Relaxed structures: amorphous Zr63Hf20La17 oxide

A learned potential made each cell by melting and quenching, and DFT then relaxed it at 0 K.

A cell of the glass, with its volume free (Hf7La6O67Zr22), relaxed in r2SCAN+rVV10:
102
Lattice="11.2091 0 0 0 11.2091 0 0 0 11.2091" pbc="T T T"
O 5.493 8.607 0
La 10.029 7.063 0.124
Zr 2.602 5.088 0.258
Hf 3.39 8.491 0.376
O 1.547 9.32 0.448
O 3.891 10.619 0.416
Zr 6.001 10.671 0.354
O 9.393 2.329 0.477
Zr 6.235 6.784 0.549
O 4.001 6.481 0.68
O 1.036 6.315 0.811
O 2.201 1.47 0.924
Zr 0.346 2.467 0.981
O 6.612 3.571 1.238
O 7.934 0.214 1.379
O 8.019 5.969 1.468
O 1.777 3.997 1.906
O 10.395 4.167 1.949
Zr 8.416 3.732 2.022
O 3.484 8.669 2.368
O 5.869 10.341 2.365
La 2.051 10.763 2.356
O 6.267 7.403 2.534
O 10.124 6.96 2.639
Zr 0.566 5.54 2.712
O 0.375 1.482 2.8
Zr 7.428 0.294 3.35
O 8.171 2.265 3.379
Zr 8.08 6.75 3.431
Zr 5.169 8.779 3.565
O 1.264 7.104 3.776
O 8.691 8.744 3.779
O 5.842 1.517 3.868
O 7.971 4.725 3.953
O 0.854 9.658 4.098
Zr 1.216 2.508 4.252
Hf 10.66 8.201 4.336
O 0.533 4.376 4.439
O 3.533 10.08 4.416
O 2.857 1.434 4.651
O 4.115 7.462 4.784
Zr 6.714 3.155 4.853
Hf 2.327 8.417 4.945
O 6.137 10.187 4.879
O 8.548 11.104 4.947
Zr 4.584 0.48 5.134
O 6.789 7.525 5.084
O 9.666 6.592 5.248
O 5.373 4.701 5.323
O 0.133 1.82 5.714
Zr 7.882 9.222 5.755
La 9.889 4.216 5.931
O 9.902 9.102 6.129
O 5.31 2.249 6.233
O 0.77 7.689 6.165
O 8.008 2.657 6.272
Zr 5.313 6.67 6.282
La 9.643 0.603 6.919
O 2.403 3.332 6.95
O 2.824 8.719 6.926
O 3.492 5.955 7.045
O 4.158 0.025 7.066
Zr 4.35 3.928 7.085
Hf 10.189 7.276 7.241
La 1.913 0.907 7.3
O 7.613 10.43 7.473
O 9.071 5.51 7.616
O 0.44 5.611 7.581
O 8.223 7.894 7.649
O 6.025 5.32 7.661
O 5.517 8.215 7.758
Zr 1.975 7.012 7.986
O 10.579 3.008 8.051
La 6.441 1.302 8.23
O 0.122 10.9 8.183
Zr 3.956 9.576 8.359
Zr 1.18 3.905 8.586
O 4.799 2.918 8.754
Zr 7.569 5.633 8.937
O 0.156 7.997 8.914
Hf 7.074 9.005 8.911
O 2.098 2.145 9.236
O 8.814 1.183 9.286
O 7.426 3.463 9.343
O 5.535 10.442 9.251
O 2.563 10.817 9.331
O 2.285 5.401 9.472
O 2.99 8.126 9.524
Zr 9.472 3.182 9.767
Hf 0.601 9.931 9.913
O 7.614 7.369 10.189
O 9.173 5.14 10.262
O 5.916 5.416 10.354
O 7.656 10.193 10.42
O 0.319 3.667 10.499
Zr 3.333 1.269 10.578
Zr 5.717 3.445 10.7
O 5.546 1.334 10.778
O 10.064 9.471 10.836
Hf 9.21 0.171 11.023
O 0.018 0.553 11.025
O 3.757 3.415 11.169

A cell of the glass, with its volume free (Hf7La6O67Zr22), relaxed in r2SCAN+rVV10:
102
Lattice="11.0267 0 0 0 11.0267 0 0 0 11.0267" pbc="T T T"
O 0.318 7.076 0.007
Zr 2.795 1.627 0.184
O 10.537 4.657 0.248
O 7.83 4.767 0.44
Zr 6.292 9.005 0.389
O 2.083 8.817 0.539
O 7.554 2.223 0.599
Zr 10.94 9.048 0.669
O 10.017 11.022 0.748
O 0.79 2.453 0.863
O 3.982 3.099 0.91
Hf 6.197 5.968 0.881
Zr 2.097 6.63 1.148
O 4.161 5.784 1.158
O 7.327 10.547 1.196
O 4.439 9.762 1.265
O 9.369 7.894 1.353
O 2.317 0.614 1.882
O 2.054 4.662 1.981
O 6.228 7.687 1.983
Zr 0.209 0.909 2.135
Zr 7.831 3.383 2.255
Hf 0.024 4.342 2.274
Hf 2.819 9.684 2.433
O 9.842 2.664 2.474
O 6.045 4.564 2.529
O 0.63 9.819 2.518
Zr 3.955 4.088 2.63
O 9.134 5.152 2.58
O 0.429 6.423 2.612
O 2.773 7.645 2.914
O 6.91 1.603 2.975
Hf 7.867 10.721 3.075
Zr 9.229 7.103 3.407
O 9.599 0.513 3.537
O 8.809 9.075 3.794
O 4.062 2.422 3.861
O 0.859 1.386 4.128
La 5.31 7.152 4.09
O 3.518 5.4 4.285
O 2.945 10.321 4.314
O 0.267 4.018 4.355
O 7.581 6.546 4.381
O 7.987 3.148 4.482
Zr 1.447 6.555 4.514
O 6.495 10.627 4.471
Zr 9.949 2.346 4.644
Zr 6.004 1.766 4.792
O 10.52 7.099 4.921
Hf 2.716 1.206 5.006
La 10.822 9.858 5.024
O 1.75 8.255 5.472
O 4.931 8.757 5.636
O 4.535 0.685 5.848
La 7.645 4.862 6.014
O 9.811 0.893 6.103
O 5.516 3.325 6.055
Zr 3.913 4.618 6.234
O 5.524 5.944 6.16
O 2.573 2.859 6.318
O 1.719 5.486 6.311
Zr 6.267 10.062 6.437
O 9.777 3.443 6.454
Zr 3.142 9.324 6.55
O 1.798 0.04 6.589
O 7.051 1.04 6.604
Zr 0.745 3.743 6.847
O 7.45 8.653 7.229
O 10.57 9.272 7.246
O 3.355 7.512 7.49
Zr 8.837 1.845 7.708
O 4.806 10.067 7.881
La 4.925 1.519 8.115
O 7.735 3.765 8.07
O 0.319 2.039 8.169
O 3.882 4.876 8.167
La 5.399 7.106 8.246
Zr 0.565 10.901 8.393
La 1.161 7.024 8.49
Zr 9.024 8.931 8.537
O 2.133 9.39 8.517
O 0.389 4.692 8.571
O 9.446 0.124 8.725
O 9.452 6.99 9.042
O 7.151 1.419 9.133
O 5.188 3.008 9.719
O 9.337 2.492 9.79
O 2.312 3.093 9.837
O 10.764 9.302 9.753
Zr 7.117 3.438 9.936
O 7.63 9.739 9.892
Hf 0.195 3.214 9.986
O 5.73 5.376 10.032
O 1.554 0.281 10.141
O 4.813 8.397 10.115
Hf 3.318 9.717 10.129
O 4.142 0.485 10.184
Zr 3.802 4.527 10.189
O 2.562 6.165 10.208
Zr 8.333 0.557 10.601
O 7.336 7.261 10.782
Zr 9.343 6.365 10.953

A cell of the glass, with its volume free (Hf7La6O67Zr22), relaxed in r2SCAN+rVV10:
102
Lattice="10.9537 0 0 0 10.9537 0 0 0 10.9537" pbc="T T T"
O 1.163 8.747 0.09
O 7.271 5.553 0.251
O 6.431 8.589 0.462
Zr 0.982 4.183 0.577
O 3.82 7.854 0.569
O 1.043 6.302 0.925
O 3.648 0.106 1.017
Hf 7.042 1.445 0.993
Hf 4.948 9.606 1.377
Zr 1.646 10.231 1.382
O 8.886 2.155 1.485
O 9.534 7.281 1.647
O 0.722 2.402 1.672
La 4.234 3.26 1.671
Zr 8.164 4.509 1.772
O 10.202 4.516 1.915
O 2.451 4.557 2.045
Zr 2.881 6.531 1.988
O 6.532 10.798 2.031
O 6.571 3.155 2.137
La 8.524 9.226 2.084
O 10.771 10.313 2.137
O 4.908 6.255 2.282
O 2.018 8.291 2.618
O 7.596 5.764 3.096
Zr 10.409 2.656 3.189
O 4.585 9.09 3.196
O 4.686 1.661 3.377
La 10.866 6.536 3.38
O 2.199 10.746 3.449
O 8.523 3.415 3.842
Zr 5.94 6.384 4.008
O 7.083 8.231 3.982
O 9.948 0.89 4.135
O 9.763 8.666 4.125
Zr 6.542 2.549 4.226
O 2.434 6.294 4.151
Zr 0.298 10.345 4.295
O 0.363 4.118 4.482
O 5.405 4.416 4.532
Zr 3.035 8.483 4.458
O 7.487 0.884 4.72
Hf 3.306 1.211 4.793
La 6.026 10.086 5.017
O 9.446 6.061 5.122
O 1.198 8.581 5.192
O 1.346 1.091 5.416
O 3.081 3.178 5.401
O 4.567 7.439 5.364
Hf 8.473 7.805 5.531
Hf 1.938 4.85 5.636
O 3.663 10.26 5.637
Zr 8.976 4.188 5.777
O 5.091 1.653 5.859
O 7.102 3.379 6.134
O 6.911 6.528 6.063
O 9.918 2.468 6.21
Zr 8.965 0.595 6.261
O 7.901 9.648 6.279
O 10.567 10.212 6.314
Zr 4.975 3.644 6.488
O 0.79 6.221 6.694
O 3.671 5.258 6.973
Zr 0.394 8.282 7.063
Zr 0.822 1.79 7.227
Zr 5.296 6.852 7.305
O 1.205 3.785 7.373
O 9.412 7.893 7.361
O 5.46 8.919 7.475
O 7.538 0.819 7.673
O 9.238 4.785 7.713
O 2.451 8.534 7.67
Zr 3.798 10.111 7.765
O 2.511 0.858 8.076
O 5.92 4.897 8.084
O 10.308 0.93 8.242
O 4.533 2.802 8.407
Hf 0.175 5.251 8.518
La 7.625 9.407 8.849
O 5.083 0.261 8.938
Zr 6.417 1.831 8.94
O 0.545 7.405 8.984
O 6.822 7.067 9.071
Zr 3.73 4.552 9.243
Zr 7.83 5.152 9.17
O 4.229 6.777 9.172
O 1.932 5.392 9.653
Zr 2.49 7.9 9.691
O 3.318 9.72 9.729
O 7.627 3.249 9.81
O 0.007 3.512 9.875
O 9.682 5.881 9.954
Zr 3.339 1.068 10.07
O 7.681 0.556 10.297
La 10.191 1.33 10.497
O 9.259 9.121 10.544
O 2.806 3.029 10.572
O 1.434 0.534 10.732
Zr 5.638 6.783 10.839
Hf 10.437 7.554 10.845
O 5.353 1.898 10.911
O 4.639 4.957 10.939

A cell of the glass, with its volume free (Hf7La6O67Zr22), relaxed in r2SCAN+rVV10:
102
Lattice="10.8683 0 0 0 10.8683 0 0 0 10.8683" pbc="T T T"
O 7.081 0.8 0.038
Zr 10.33 2.382 0.384
Zr 3.119 2.623 0.371
O 0.738 6.725 0.411
Zr 2.05 8.611 0.489
O 4.517 1.013 0.556
O 9.696 0.509 0.773
O 9.062 8.791 0.987
O 9.172 5.801 1.076
O 4.231 9.298 1.108
La 4.125 5.883 1.184
O 6.573 6.353 1.255
Hf 6.257 2.193 1.429
O 4.608 3.558 1.597
Zr 0.32 5.132 1.74
O 7.261 3.94 1.785
O 2.119 4.256 1.769
O 2.623 7.315 1.994
La 6.701 8.568 1.986
O 1.424 9.876 2.004
O 2.637 1.597 2.187
O 10.306 3.255 2.177
Zr 10.268 10.082 2.348
Zr 3.704 10.822 2.474
O 7.808 1.724 2.796
O 5.207 1.459 3.056
Zr 7.177 5.431 3.161
O 8.175 9.939 3.275
O 0.103 6.089 3.453
O 5.574 6.729 3.468
O 10.489 0.781 3.575
O 5.535 9.906 3.571
La 3.522 3.262 3.79
O 8.342 6.989 3.937
Zr 9.693 2.541 4.137
O 10.538 8.918 4.063
Zr 6.828 0.65 4.16
La 1.894 7.477 4.165
O 3.066 9.803 4.208
O 8.508 4.344 4.358
O 3.284 5.56 4.399
O 5.961 4.402 4.613
O 2.193 1.8 5.017
O 0.141 3.953 5.041
Hf 8.667 8.858 4.966
Zr 9.831 5.845 5.157
Zr 4.917 6.264 5.347
O 7.965 2.004 5.407
Zr 4.742 9.596 5.505
La 1.18 10.699 5.465
O 5.19 0.811 5.661
O 7.57 10.37 5.786
O 6.076 8.035 5.859
O 3.545 7.803 6.032
O 10.488 1.69 6.083
O 0.456 6.904 6.106
Hf 7.199 3.826 6.223
O 8.823 7.432 6.441
O 9.914 9.831 6.449
Hf 1.304 2.979 6.458
O 3.332 3.408 6.673
O 8.817 4.904 6.838
Hf 8.885 0.695 6.952
O 5.918 5.423 6.991
O 3.48 10.245 6.978
Zr 3.989 1.441 7.292
O 5.82 2.92 7.524
Hf 10.435 8.082 7.53
O 1.772 1.248 7.616
O 1.26 9.187 7.735
O 8.379 2.664 7.812
O 3.106 5.899 7.919
O 0.66 4.157 7.975
Hf 3.122 8.283 8.019
La 6.86 7.429 8.179
O 7.695 0.083 8.468
Zr 4.461 4.417 8.502
Zr 9.61 4.316 8.646
O 4.95 8.671 8.625
O 5.252 0.649 8.695
O 10.749 6.539 8.817
O 10.068 0.511 8.874
O 8.983 8.499 9.032
Zr 6.871 1.907 9.081
O 3.665 2.574 9.137
Zr 1.143 0.076 9.203
Zr 1.63 5.58 9.387
O 8.434 5.848 9.435
O 5.677 5.706 9.68
O 2.696 7.352 9.839
O 2.898 9.951 9.797
O 8.728 3.169 10.217
Zr 5.039 10.168 10.165
Zr 8.645 10.252 10.2
O 3.167 4.614 10.289
O 6.108 3.254 10.373
O 0.328 9.26 10.358
O 0.198 4.252 10.466
O 6.767 9.115 10.514
O 1.28 1.635 10.587
Zr 9.75 7.252 10.642
Zr 7.266 4.936 10.85

A cell of the glass, with its volume free (Hf7La6O67Zr22), relaxed in r2SCAN+rVV10:
102
Lattice="10.9508 0 0 0 10.9508 0 0 0 10.9508" pbc="T T T"
O 1.363 9.635 0.186
O 4.07 9.562 0.228
O 9.536 10.82 0.302
O 7.613 4.651 0.432
O 5.956 1.974 0.551
O 6.683 10.257 0.558
Zr 10.326 8.986 0.727
O 3.611 1.005 0.768
O 8.523 7.609 0.787
O 0.745 2.251 1.209
O 8.662 2.198 1.336
O 9.943 5.293 1.45
O 3.593 3.597 1.682
Zr 2.659 10.36 1.719
Zr 7.925 0.342 1.815
La 1.166 4.565 1.826
Zr 4.65 5.321 1.964
O 5.815 7.302 1.997
O 2.852 6.252 2.176
Hf 8.432 4.031 2.304
O 0.254 8.107 2.352
O 8.94 9.537 2.369
Zr 4.776 2.073 2.468
O 0.736 10.744 2.51
O 6.084 3.911 2.574
Hf 7.859 7.637 2.629
O 3.305 8.826 2.924
O 6.578 0.929 3.243
O 3.5 0.555 3.272
Zr 0.221 1.799 3.278
O 10.241 3.598 3.313
O 7.957 5.767 3.342
Hf 1.765 7.416 3.469
O 9.316 0.868 3.566
Hf 4.887 7.952 3.813
O 6.685 8.9 3.787
Zr 10.385 9.791 3.931
O 4.943 5.924 3.999
O 1.784 2.716 4.176
O 7.86 3.205 4.182
O 0.992 5.713 4.152
O 4.524 2.798 4.327
O 9.065 7.965 4.309
Hf 6.059 4.162 4.735
O 0.881 8.697 4.85
O 0.682 0.557 4.99
La 9.71 5.803 5.039
Zr 2.85 1.064 5.147
Zr 7.796 1.372 5.056
O 3.165 7.348 5.134
O 9.123 10.244 5.477
Hf 7.655 8.885 5.619
O 5.46 8.412 5.888
La 1.852 4.268 6.034
O 6.487 5.874 5.953
O 6.488 2.668 6.142
O 4.642 0.812 6.187
O 2.701 10.186 6.218
O 4.444 4.412 6.344
O 8.623 4.54 6.542
O 6.846 10.629 6.451
Zr 4.585 6.493 6.586
Zr 1.871 8.226 6.596
O 0.201 7.027 6.787
O 8.421 7.517 6.845
O 8.843 1.528 6.856
O 2.763 2.288 6.914
O 0.144 3.141 7.13
Zr 4.726 10.047 7.198
La 0.088 0.462 7.283
Zr 4.83 2.573 7.273
O 2.736 5.981 7.564
Zr 7.471 5.846 7.751
O 3.624 8.375 7.795
Zr 9.387 3.434 8.071
Zr 7.734 0.244 8.272
Zr 10.004 7.822 8.268
O 0.948 9.092 8.255
O 9.199 9.811 8.287
O 5.438 6.339 8.406
O 9.597 5.651 8.511
O 7.276 4.041 8.734
O 5.953 1.503 8.836
O 6.084 9.828 8.894
O 3.607 10.874 8.951
O 4.36 3.551 9.162
O 8.696 1.692 9.297
O 0.585 1.246 9.419
O 7.863 7.074 9.395
Zr 3.459 5.55 9.451
Zr 2.651 9.122 9.645
La 2.415 2.331 10.144
O 10.02 3.759 10.097
O 3.323 7.339 10.238
O 10.557 7.527 10.221
Hf 6.189 3.604 10.307
O 2.03 4.59 10.394
Zr 5.216 0.242 10.457
La 6.015 7.866 10.521
Zr 9.205 5.772 10.575
Zr 10.109 1.804 10.789
O 5.118 5.321 10.906

A cell of the glass, with its volume free (Hf7La6O67Zr22), relaxed in r2SCAN+rVV10:
102
Lattice="11.1563 0 0 0 11.1563 0 0 0 11.1563" pbc="T T T"
O 0.577 3.296 0.026
O 9.424 5.146 0.011
La 10.813 7.449 0.035
Hf 7.267 6.013 0.192
O 1.253 0.243 0.295
La 3.707 6.751 0.264
O 8.336 7.864 0.467
O 5.214 10.018 0.488
Zr 6.349 0.8 0.845
O 7.895 10.609 0.804
Zr 8.814 3.467 0.985
O 4.566 4.408 1.143
O 5.917 7.01 1.341
O 1.979 8.366 1.33
O 9.946 1.739 1.457
Zr 0.894 4.587 1.532
O 10.547 9.376 1.503
O 7.173 2.49 1.691
O 7.606 5.051 2.014
O 2.542 5.794 2.048
Hf 1.203 10.195 1.952
O 3.137 10.876 2.024
Zr 8.637 9.455 2.213
O 0.131 6.446 2.254
O 5.825 0.362 2.659
O 1.988 3.379 2.735
O 10.275 4.111 2.655
Zr 4.815 9.817 2.677
O 6.744 8.932 2.902
Zr 3.711 4.506 3.145
Zr 6.897 6.892 3.213
Hf 1.857 7.379 3.225
O 8.906 7.505 3.233
O 0.652 0.562 3.301
O 4.85 2.844 3.45
O 3.992 7.957 3.405
Zr 10.018 1.544 3.478
Zr 6.702 3.615 3.456
O 9.256 10.813 3.714
O 5.462 5.464 3.828
Hf 9.987 5.908 3.804
O 1.412 9.232 3.773
La 2.927 1.351 3.958
O 8.339 2.545 4.099
O 8.16 5.194 4.442
O 4.117 10.523 4.523
O 2.834 6.071 4.579
O 0.442 6.831 4.776
O 3.091 3.743 5.22
O 6.443 7.649 5.182
La 11.026 9.921 5.206
Zr 4.482 7.137 5.305
O 10.546 2.342 5.387
O 6.551 3.407 5.603
O 10.446 5.01 5.799
O 1.648 0.507 5.938
Zr 8.709 3.668 5.864
Zr 1.533 5.057 5.87
O 9.289 8.106 6.186
O 4.252 1.53 6.424
Zr 4.799 3.434 6.482
O 3.644 8.516 6.472
Zr 4.304 10.698 6.478
O 6.26 10.444 6.592
O 4.727 5.649 6.691
Zr 7.393 8.829 6.655
Zr 0.541 1.715 6.966
O 0.525 8.733 7.113
Zr 10.536 6.82 7.207
O 10.353 0.135 7.287
O 1.463 3.59 7.266
O 8.008 5.065 7.305
O 1.537 6.357 7.414
O 8.751 2.632 7.684
O 6.347 7.891 8.011
Zr 6.226 5.822 8.182
Zr 2.428 8.493 8.174
O 3.124 10.435 8.179
O 5.586 3.766 8.349
O 8.37 9.878 8.278
O 10.594 5.035 8.598
Hf 10.527 9.661 8.583
Zr 8.496 0.866 8.763
O 9.997 7.737 8.899
O 0.685 1.979 9.047
Hf 8.808 4.343 9.136
Zr 1.255 4.134 9.359
O 7.887 6.187 9.416
O 1.014 9.19 9.648
O 3.189 4.081 9.688
O 3.643 8.262 9.687
O 6.895 0.476 9.765
O 9.925 11.095 9.936
O 5.491 5.88 10.093
O 9.192 2.48 10.202
La 6.961 9.158 10.179
Zr 4.988 3.625 10.486
La 3.316 10.823 10.519
O 7.184 3.963 10.659
Hf 10.982 1.425 10.83
O 1.281 5.722 10.828
O 4.741 1.67 10.961
